Relaxed point defects in LiBa2Ag16 (R3m)

Each is one defect in a periodic cell, named by the atoms that it adds and removes. Nearby atoms may have rearranged, and its site needn't be the most stable one. Unless it was free, the lattice is the bulk crystal's, which may come from another functional.

One Ag vacancy (Ag47Ba6Li3), relaxed in r2SCAN:
56
Lattice="-4.8784 -8.4496 0 -4.8784 8.4496 0 0 0 -14.2626" pbc="T T T"
Ag -4.878 0.027 -13.259
Ag -7.294 4.211 -13.259
Ag -2.463 4.211 -13.259
Ag -7.321 1.406 -13.153
Ag -2.436 1.406 -13.153
Ag -4.878 5.637 -13.153
Ag -4.878 -5.647 -13.012
Ag -7.33 -1.401 -13.012
Ag -2.427 -1.401 -13.012
Ag -4.878 2.817 -12.085
Ba -4.878 -2.817 -10.844
Ag -6.315 0.337 -10.756
Ag -3.442 0.337 -10.756
Ag -7.744 2.812 -10.756
Ag -2.013 2.812 -10.756
Ag -6.308 5.3 -10.756
Ag -3.449 5.3 -10.756
Ba 0 0 -10.735
Li -4.878 2.817 -9.468
Ag -4.878 -5.622 -8.541
Ag -7.308 -1.414 -8.541
Ag -2.448 -1.414 -8.541
Ag -7.315 -4.223 -8.377
Ag -2.442 -4.223 -8.377
Ag -4.878 -0.003 -8.377
Ag -7.313 1.411 -8.217
Ag -2.444 1.411 -8.217
Ag -4.878 5.628 -8.217
Ag -4.878 -2.817 -7.372
Ag -6.308 -5.304 -6.001
Ag -3.448 -5.304 -6.001
Ag -7.748 -2.811 -6.001
Ag -2.009 -2.811 -6.001
Ag -6.318 -0.334 -6.001
Ag -3.439 -0.334 -6.001
Ba 0 0 -5.951
Ba -4.878 2.817 -5.883
Li -4.878 -2.817 -4.77
Ag -7.313 1.411 -3.753
Ag -2.444 1.411 -3.753
Ag -4.878 5.628 -3.753
Ag -4.878 -5.615 -3.61
Ag -7.302 -1.417 -3.61
Ag -2.455 -1.417 -3.61
Ag -7.304 -4.217 -3.483
Ag -2.453 -4.217 -3.483
Ag -4.878 -0.015 -3.483
Ag -3.415 -5.916 -1.255
Ag -1.463 -2.534 -1.255
Ag -6.831 0 -1.255
Ag -2.925 0 -1.255
Ag -1.463 2.533 -1.255
Ba -4.878 2.817 -1.302
Ag -3.416 5.916 -1.255
Ba -4.878 -2.817 -1.09
Li 0 0 -0.767

One Li vacancy (Ag48Ba6Li2), relaxed in r2SCAN:
56
Lattice="-4.8784 -8.4496 0 -4.8784 8.4496 0 0 0 -14.2626" pbc="T T T"
Ag -4.878 0.025 -13.312
Ag -7.296 4.212 -13.312
Ag -2.461 4.212 -13.312
Ag -7.295 1.422 -13.154
Ag -2.462 1.422 -13.154
Ag -4.878 5.607 -13.154
Ag -4.878 -5.626 -13.008
Ag -7.311 -1.412 -13.008
Ag -2.446 -1.412 -13.008
Ag -4.878 2.817 -12.096
Ba -4.878 -2.817 -10.871
Ba 0 0 -10.813
Ag -6.312 0.332 -10.773
Ag -3.445 0.332 -10.773
Ag -7.747 2.817 -10.773
Ag -2.01 2.817 -10.773
Ag -6.313 5.3 -10.773
Ag -3.444 5.3 -10.773
Li -4.878 2.817 -9.476
Ag -4.878 -5.625 -8.563
Ag -7.311 -1.412 -8.563
Ag -2.446 -1.412 -8.563
Ag -7.315 -4.223 -8.395
Ag -2.442 -4.223 -8.395
Ag -4.878 -0.004 -8.395
Ag -7.312 1.411 -8.241
Ag -2.445 1.411 -8.241
Ag -4.878 5.627 -8.241
Ag -4.878 -2.817 -7.386
Ag -6.307 -5.301 -6.019
Ag -3.449 -5.301 -6.019
Ag -7.745 -2.812 -6.019
Ag -2.012 -2.812 -6.019
Ag -6.316 -0.337 -6.019
Ag -3.441 -0.337 -6.019
Ba 0 0 -6.033
Ba -4.878 2.817 -5.877
Li -4.878 -2.817 -4.764
Ag -7.343 1.394 -3.768
Ag -2.414 1.394 -3.768
Ag -4.878 5.662 -3.768
Ag -4.878 -5.646 -3.63
Ag -7.329 -1.402 -3.63
Ag -2.428 -1.402 -3.63
Ag -7.297 -4.213 -3.498
Ag -2.459 -4.213 -3.498
Ag -4.878 -0.023 -3.498
Ag 0 0 -2.319
Ag -3.442 -5.962 -1.254
Ag -1.436 -2.488 -1.254
Ag -6.884 0 -1.254
Ag -2.873 0 -1.254
Ag -1.436 2.488 -1.254
Ba -4.878 2.817 -1.347
Ag -3.442 5.962 -1.254
Ba -4.878 -2.817 -1.133
